Relaxed structures from a DFT study of these cases:
- Al vacancy in Al3V (I4/mmm)
- interstitial V in Al3V (I4/mmm)
- interstitial Al in Al3V (I4/mmm)
- V on Al's site in Al3V (I4/mmm)
- V vacancy in Al3V (I4/mmm)
- Al on V's site in Al3V (I4/mmm)

They can include metastable forms and reference structures, such as a clean host or a free molecule. Learned potentials proposed many of the starting structures, and made any amorphous part.

A periodic cell (Al191V65, net moment 1.1 μB), relaxed in r2SCAN:
256
Lattice="0 0 -16.4825 0 -14.9803 8.2412 -14.9803 0 8.2412" pbc="T T T"
Al -0.001 -3.744 -12.363
V -1.873 -1.871 -12.367
Al -1.873 -7.489 -10.3
Al -3.745 -5.617 -10.301
Al 0 -5.617 -10.301
Al -5.617 -3.744 -10.302
Al -1.873 -3.744 -10.302
Al -7.489 -1.872 -10.302
Al -3.745 -1.871 -10.304
Al -0.001 -1.871 -10.304
Al -9.362 0 -10.301
Al -5.616 0.001 -10.304
Al -1.873 0.001 -10.306
Al -1.873 -9.367 -8.241
V -3.744 -7.489 -8.241
V -0.001 -7.489 -8.241
Al -5.618 -5.617 -8.241
Al -1.873 -5.617 -8.241
V -7.49 -3.745 -8.241
V -3.744 -3.744 -8.241
V -0.001 -3.744 -8.241
Al -9.362 -1.872 -8.241
Al -5.617 -1.871 -8.241
Al -1.873 -1.87 -8.241
V -11.234 0.001 -8.241
V -7.489 0.001 -8.241
V -3.745 0 -8.241
V 0 0 -8.241
Al -1.873 -14.97 -6.213
Al -3.735 -13.108 -6.213
Al -0.01 -13.108 -6.213
Al -5.62 -11.233 -6.182
Al -1.873 -11.245 -6.213
Al -7.492 -9.361 -6.18
Al -3.747 -9.361 -6.182
Al -9.363 -7.49 -6.181
Al -5.619 -7.489 -6.18
Al -1.873 -7.489 -6.182
Al -11.235 -5.618 -6.181
Al -7.49 -5.617 -6.181
Al -3.745 -5.617 -6.181
Al 0 -5.617 -6.181
Al -13.106 -3.747 -6.18
Al -9.362 -3.745 -6.181
Al -5.617 -3.744 -6.181
Al -1.873 -3.744 -6.18
Al -14.978 -1.875 -6.182
Al -11.234 -1.874 -6.18
Al -7.489 -1.872 -6.181
Al -3.745 -1.871 -6.179
Al -0.001 -1.871 -6.179
Al -13.106 -0.002 -6.182
Al -9.362 0 -6.181
Al -5.616 0.001 -6.179
Al -1.873 0.001 -6.177
Al -3.742 -14.978 -4.133
Al -0.003 -14.978 -4.133
V -5.616 -13.108 -4.126
V -1.873 -13.108 -4.123
Al -7.49 -11.236 -4.122
Al -3.742 -11.238 -4.133
Al -0.003 -11.238 -4.133
V -9.363 -9.363 -4.121
V -5.619 -9.361 -4.118
V -1.873 -9.365 -4.126
Al -11.235 -7.49 -4.122
Al -7.491 -7.49 -4.12
Al -3.744 -7.491 -4.122
Al -0.001 -7.491 -4.122
V -13.108 -5.618 -4.121
V -9.363 -5.618 -4.121
V -5.618 -5.618 -4.121
V -1.873 -5.618 -4.121
Al -11.235 -3.746 -4.12
Al -7.491 -3.746 -4.122
Al -3.744 -3.744 -4.119
Al -0.001 -3.744 -4.119
V -13.106 -1.874 -4.118
V -9.363 -1.873 -4.121
V -5.619 -1.874 -4.124
V -1.873 -1.871 -4.115
Al -11.236 0.001 -4.122
Al -7.49 0.001 -4.119
Al -11.234 -13.108 -2.059
Al -7.489 -13.108 -2.061
Al -3.744 -13.108 -2.064
Al -0.001 -13.108 -2.064
Al -13.106 -11.233 -2.059
Al -9.362 -11.236 -2.06
Al -5.616 -11.236 -2.062
Al -1.873 -11.236 -2.064
Al -14.978 -9.361 -2.059
Al -11.234 -9.361 -2.062
Al -7.489 -9.363 -2.061
Al -3.745 -9.365 -2.062
Al -0.001 -9.365 -2.062
Al -13.106 -7.489 -2.062
Al -9.362 -7.49 -2.06
Al -5.617 -7.491 -2.061
Al -1.873 -7.492 -2.061
Al -11.235 -5.617 -2.06
Al -7.49 -5.618 -2.06
Al -3.745 -5.618 -2.06
Al 0 -5.618 -2.06
Al -13.109 -3.744 -2.061
Al -9.363 -3.745 -2.06
Al -5.619 -3.747 -2.062
Al -1.873 -3.746 -2.059
Al -11.236 -1.872 -2.061
Al -7.492 -1.874 -2.062
Al -3.747 -1.875 -2.059
Al -13.11 0.001 -2.062
Al -9.364 0 -2.06
Al -5.62 -0.002 -2.059
Al -13.112 -13.108 0
Al -9.362 -13.108 0
Al -5.616 -13.108 0
Al -1.873 -13.108 0
V -14.96 -11.215 0
V -11.234 -11.236 0
V -7.489 -11.236 0
V -3.745 -11.235 0
V 0 -11.235 0
Al -13.1 -9.355 0
Al -9.362 -9.363 0
Al -5.617 -9.364 0
Al -1.873 -9.365 0
V -11.233 -7.488 0
V -7.49 -7.49 0
V -3.744 -7.491 0
V -0.001 -7.491 0
Al -13.108 -5.617 0
Al -9.363 -5.618 0
Al -5.618 -5.618 0
Al -1.873 -5.619 0
V -11.235 -3.745 0
V -7.493 -3.747 0
V -3.744 -3.747 0
V -0.001 -3.747 0
Al -13.109 -1.871 0
Al -9.364 -1.872 0
Al -5.626 -1.881 0
Al -1.873 -1.869 0
V -11.236 0.001 0
V -7.492 0.001 0
V -3.766 -0.021 0
Al -11.234 -13.108 2.059
Al -7.489 -13.108 2.061
Al -3.744 -13.108 2.064
Al -0.001 -13.108 2.064
Al -13.106 -11.233 2.059
Al -9.362 -11.236 2.06
Al -5.616 -11.236 2.062
Al -1.873 -11.236 2.064
Al -14.978 -9.361 2.059
Al -11.234 -9.361 2.062
Al -7.489 -9.363 2.061
Al -3.745 -9.365 2.062
Al -0.001 -9.365 2.062
Al -13.106 -7.489 2.062
Al -9.362 -7.49 2.06
Al -5.617 -7.491 2.061
Al -1.873 -7.492 2.061
Al -11.235 -5.617 2.06
Al -7.49 -5.618 2.06
Al -3.745 -5.618 2.06
Al 0 -5.618 2.06
Al -13.109 -3.744 2.061
Al -9.363 -3.745 2.06
Al -5.619 -3.747 2.062
Al -1.873 -3.746 2.059
Al -11.236 -1.872 2.061
Al -7.492 -1.874 2.062
Al -3.747 -1.875 2.059
Al -13.11 0.001 2.062
Al -9.364 0 2.06
Al -5.62 -0.002 2.059
Al -3.742 -14.978 4.133
Al -0.003 -14.978 4.133
V -13.11 -13.108 4.115
V -9.363 -13.108 4.121
V -5.616 -13.108 4.126
V -1.873 -13.108 4.123
Al -11.236 -11.236 4.119
Al -7.49 -11.236 4.122
Al -3.742 -11.238 4.133
Al -0.003 -11.238 4.133
V -13.106 -9.361 4.124
V -9.363 -9.363 4.121
V -5.619 -9.361 4.118
V -1.873 -9.365 4.126
Al -11.235 -7.49 4.122
Al -7.491 -7.49 4.12
Al -3.744 -7.491 4.122
Al -0.001 -7.491 4.122
V -13.108 -5.618 4.121
V -9.363 -5.618 4.121
V -5.618 -5.618 4.121
V -1.873 -5.618 4.121
Al -11.235 -3.746 4.12
Al -7.491 -3.746 4.122
Al -3.744 -3.744 4.119
V -13.106 -1.874 4.118
V -9.363 -1.873 4.121
V -5.619 -1.874 4.124
Al -11.236 0.001 4.122
Al -7.49 0.001 4.119
Al -1.873 -14.97 6.213
Al -11.237 -13.108 6.18
Al -7.491 -13.108 6.182
Al -3.735 -13.108 6.213
Al -0.01 -13.108 6.213
Al -13.11 -11.236 6.179
Al -9.364 -11.236 6.181
Al -5.62 -11.233 6.182
Al -1.873 -11.245 6.213
Al -11.236 -9.363 6.181
Al -7.492 -9.361 6.18
Al -3.747 -9.361 6.182
Al -13.109 -7.491 6.181
Al -9.363 -7.49 6.181
Al -5.619 -7.489 6.18
Al -11.235 -5.618 6.181
Al -7.49 -5.617 6.181
Al -13.106 -3.747 6.18
Al -9.362 -3.745 6.181
Al -14.978 -1.875 6.182
Al -11.234 -1.874 6.18
Al -13.106 -0.002 6.182
Al -13.11 -13.108 8.241
Al -9.364 -13.108 8.241
Al -5.614 -13.108 8.241
V -1.873 -13.108 8.241
V -11.236 -11.236 8.241
V -7.492 -11.236 8.241
V -3.766 -11.215 8.241
Al -13.109 -9.364 8.241
Al -9.364 -9.363 8.241
Al -5.626 -9.355 8.241
V -11.235 -7.49 8.241
V -7.493 -7.488 8.241
Al -13.108 -5.618 8.241
Al -9.363 -5.618 8.241
V -11.233 -3.747 8.241
Al -13.1 -1.881 8.241
V -14.96 -0.021 8.241
Al -11.237 -13.108 10.302
Al -7.491 -13.108 10.3
Al -13.11 -11.236 10.304
Al -9.364 -11.236 10.301
Al -11.236 -9.363 10.302
Al -13.109 -7.491 10.302
V -13.11 -13.108 12.367
V -9.363 -13.108 12.362
Al -11.236 -11.236 12.363
V -13.106 -9.361 12.359

A periodic cell (Al191V65, net moment 1 μB), relaxed in r2SCAN:
256
Lattice="0 0 -16.4825 0 -14.9803 8.2412 -14.9803 0 8.2412" pbc="T T T"
Al 0 -1.87 -14.429
Al 0 -3.743 -12.365
V -1.87 -1.868 -12.367
Al -7.491 -0.001 -12.359
Al 0 -9.35 -10.318
Al -1.876 -7.485 -10.306
Al -3.747 -5.615 -10.303
Al 0 -5.616 -10.305
Al -5.617 -3.745 -10.302
Al -1.872 -3.745 -10.304
Al -7.488 -1.874 -10.3
Al -3.744 -1.872 -10.302
Al 0 -1.872 -10.303
Al -9.358 -0.004 -10.297
Al -5.617 0.001 -10.299
Al -1.872 0 -10.302
V 0 -11.252 -8.278
Al -1.88 -9.362 -8.251
V -3.757 -11.232 -8.234
V -3.746 -7.49 -8.243
V 0 -7.495 -8.247
Al -5.618 -5.617 -8.241
Al -1.873 -5.619 -8.244
V -7.489 -3.745 -8.241
V -3.745 -3.745 -8.242
V 0 -3.748 -8.246
Al -9.359 -1.874 -8.24
Al -5.615 -1.872 -8.24
Al -1.871 -1.875 -8.241
V -11.224 -0.003 -8.234
V -7.486 -0.001 -8.238
V 0 -0.001 -8.24
Al -1.882 -14.97 -6.184
Al -3.749 -13.108 -6.187
Al 0 -13.108 -6.173
Al -5.621 -11.235 -6.178
Al -1.882 -11.246 -6.184
Al -7.492 -9.362 -6.179
Al -3.746 -9.363 -6.182
Al 0 -9.365 -6.188
Al -9.363 -7.489 -6.181
Al -5.619 -7.49 -6.181
Al -1.874 -7.493 -6.185
Al -11.235 -5.616 -6.183
Al -7.49 -5.618 -6.181
Al -3.745 -5.62 -6.183
Al 0 -5.621 -6.186
Al -13.107 -3.743 -6.185
Al -9.361 -3.745 -6.181
Al -5.617 -3.746 -6.181
Al -1.873 -3.749 -6.184
Al -11.234 -1.872 -6.182
Al -7.488 -1.873 -6.179
Al -3.745 -1.874 -6.18
Al 0 -1.876 -6.175
Al -9.359 0 -6.178
Al -5.615 -0.001 -6.177
Al -1.862 -0.01 -6.178
Al -3.747 -14.978 -4.121
Al 0 -14.977 -4.124
V -9.367 -13.108 -4.115
V -5.621 -13.108 -4.116
V -1.874 -13.108 -4.122
Al -11.234 -11.228 -4.111
Al -7.491 -11.235 -4.118
Al -3.747 -11.237 -4.121
Al 0 -11.238 -4.124
V -9.363 -9.362 -4.119
V -5.618 -9.363 -4.119
V -1.87 -9.367 -4.126
Al -11.234 -7.487 -4.122
Al -7.49 -7.49 -4.12
Al -3.745 -7.493 -4.122
Al 0 -7.492 -4.123
V -13.107 -5.613 -4.124
V -9.363 -5.616 -4.121
V -5.618 -5.619 -4.121
V -1.874 -5.622 -4.124
Al 0 -3.754 -4.127
Al -11.236 -3.743 -4.122
Al -7.49 -3.746 -4.12
Al -3.747 -3.749 -4.122
V -13.11 -1.868 -4.126
V -9.362 -1.872 -4.119
V -5.617 -1.874 -4.119
V -1.875 -1.884 -4.127
Al -7.489 -0.001 -4.118
Al -3.746 -0.007 -4.111
Al -7.489 -13.108 -2.057
Al -3.745 -13.108 -2.059
Al 0 -13.108 -2.06
Al -13.106 -11.234 -2.06
Al -9.358 -11.232 -2.055
Al -5.617 -11.236 -2.058
Al -1.872 -11.236 -2.06
Al -11.235 -9.363 -2.06
Al -7.488 -9.361 -2.059
Al -3.744 -9.363 -2.06
Al 0 -9.363 -2.062
Al -13.104 -7.485 -2.065
Al -9.362 -7.489 -2.06
Al -5.617 -7.491 -2.06
Al -1.872 -7.49 -2.062
Al -11.234 -5.615 -2.062
Al -7.49 -5.618 -2.06
Al -3.747 -5.62 -2.062
Al 0 -5.619 -2.064
Al -13.108 -3.745 -2.062
Al -9.363 -3.745 -2.06
Al -5.618 -3.746 -2.06
Al -1.876 -3.75 -2.065
Al -11.236 -1.872 -2.06
Al -7.492 -1.874 -2.059
Al -3.745 -1.873 -2.06
Al 0 -1.885 -2.077
Al -13.108 0 -2.06
Al -9.363 0.001 -2.058
Al -5.622 -0.004 -2.055
Al -1.874 -0.002 -2.06
Al -11.223 -13.108 -2.044
V -3.741 -14.978 0.005
Al -13.115 -13.108 -0.047
Al -9.354 -13.108 0.006
Al -5.615 -13.108 0.003
Al -1.87 -13.108 0.003
V -11.224 -11.232 0.007
V -7.486 -11.234 0.003
V -3.741 -11.238 0.005
V 0 -11.234 0.001
Al -13.1 -9.362 -0.009
Al -9.359 -9.361 0.001
Al -5.615 -9.363 0.002
Al -1.871 -9.361 0.001
V -11.234 -7.49 -0.002
V -7.489 -7.49 0
V -3.745 -7.49 -0.001
V 0 -7.487 -0.005
Al -13.107 -5.619 -0.003
Al -9.362 -5.617 0
Al -5.618 -5.618 0
Al -1.873 -5.617 -0.003
V -11.236 -3.745 -0.001
V -7.491 -3.745 0
V -3.746 -3.745 -0.002
V 0 -3.741 -0.006
Al -13.11 -1.875 0.001
Al -9.365 -1.872 0.002
Al -5.621 -1.874 0.001
Al -1.88 -1.874 -0.009
V -7.495 -0.001 0.003
V -3.757 -0.003 0.007
Al -13.098 -14.97 2.057
Al -11.231 -13.108 2.055
Al -7.486 -13.108 2.065
Al -3.742 -13.108 2.067
Al 0 -13.108 2.053
Al -13.098 -11.246 2.057
Al -9.359 -11.235 2.063
Al -5.615 -11.234 2.064
Al -1.862 -11.225 2.064
Al -11.234 -9.363 2.059
Al -7.488 -9.362 2.062
Al -3.745 -9.361 2.061
Al 0 -9.359 2.066
Al -13.107 -7.493 2.056
Al -9.361 -7.49 2.06
Al -5.617 -7.489 2.06
Al -1.873 -7.486 2.058
Al -11.235 -5.62 2.059
Al -7.49 -5.618 2.06
Al -3.745 -5.616 2.059
Al 0 -5.614 2.056
Al -13.107 -3.749 2.058
Al -9.363 -3.746 2.06
Al -5.619 -3.745 2.06
Al -1.874 -3.743 2.056
Al -11.235 -1.874 2.061
Al -7.492 -1.873 2.062
Al -3.746 -1.872 2.059
Al -13.119 -0.01 2.064
Al -9.365 -0.001 2.064
Al -5.621 0 2.063
Al -11.233 -14.978 4.12
V -13.107 -13.108 4.12
V -9.36 -13.108 4.125
V -5.613 -13.108 4.126
Al -11.233 -11.237 4.12
Al -7.489 -11.235 4.123
Al -3.746 -11.228 4.13
V -13.11 -9.367 4.115
V -9.362 -9.363 4.122
V -5.617 -9.362 4.122
V -1.875 -9.351 4.114
Al -11.236 -7.493 4.119
Al -7.49 -7.49 4.121
Al -3.747 -7.487 4.119
Al 0 -7.481 4.114
V -13.107 -5.622 4.117
V -9.363 -5.619 4.12
V -5.618 -5.616 4.12
V -1.874 -5.613 4.117
Al -11.234 -3.749 4.119
Al -7.49 -3.746 4.121
Al -3.745 -3.743 4.119
V -13.105 -1.884 4.114
V -9.363 -1.874 4.122
V -5.618 -1.872 4.122
Al -11.234 -0.007 4.13
Al 0 -14.973 4.167
V -1.856 -13.108 4.158
Al 0 -11.242 4.167
Al -11.236 -13.108 6.183
Al -7.492 -13.108 6.184
Al -3.758 -13.108 6.198
V 0 -13.108 6.181
Al -13.108 -11.236 6.181
Al -9.363 -11.236 6.183
Al -5.622 -11.232 6.186
Al -1.874 -11.234 6.181
Al -11.236 -9.363 6.181
Al -7.492 -9.361 6.182
Al -3.745 -9.363 6.181
Al -13.108 -7.49 6.179
Al -9.363 -7.491 6.181
Al -5.618 -7.489 6.181
Al -11.234 -5.62 6.179
Al -7.49 -5.618 6.181
Al -13.104 -3.75 6.176
Al -9.362 -3.746 6.181
Al -11.235 -1.873 6.181
Al -13.106 -0.002 6.181
V -11.24 -14.978 8.247
V 0 -14.963 8.204
Al -13.111 -13.108 8.244
Al -9.365 -13.108 8.244
Al -5.627 -13.108 8.248
Al -1.866 -13.108 8.195
V -11.24 -11.238 8.247
V -7.495 -11.234 8.244
Al -13.11 -9.361 8.242
Al -9.365 -9.363 8.243
Al -5.621 -9.361 8.243
V -11.236 -7.49 8.24
V -7.491 -7.49 8.242
Al -13.107 -5.617 8.238
Al -9.362 -5.618 8.241
V -11.234 -3.745 8.239
Al -13.1 -1.874 8.232
Al -11.238 -13.108 10.308
Al -7.494 -13.108 10.306
Al -13.119 -11.225 10.305
Al -9.365 -11.234 10.306
Al -11.235 -9.361 10.303
Al -13.107 -7.486 10.299
V -13.125 -13.108 12.399
V -13.105 -9.351 12.355
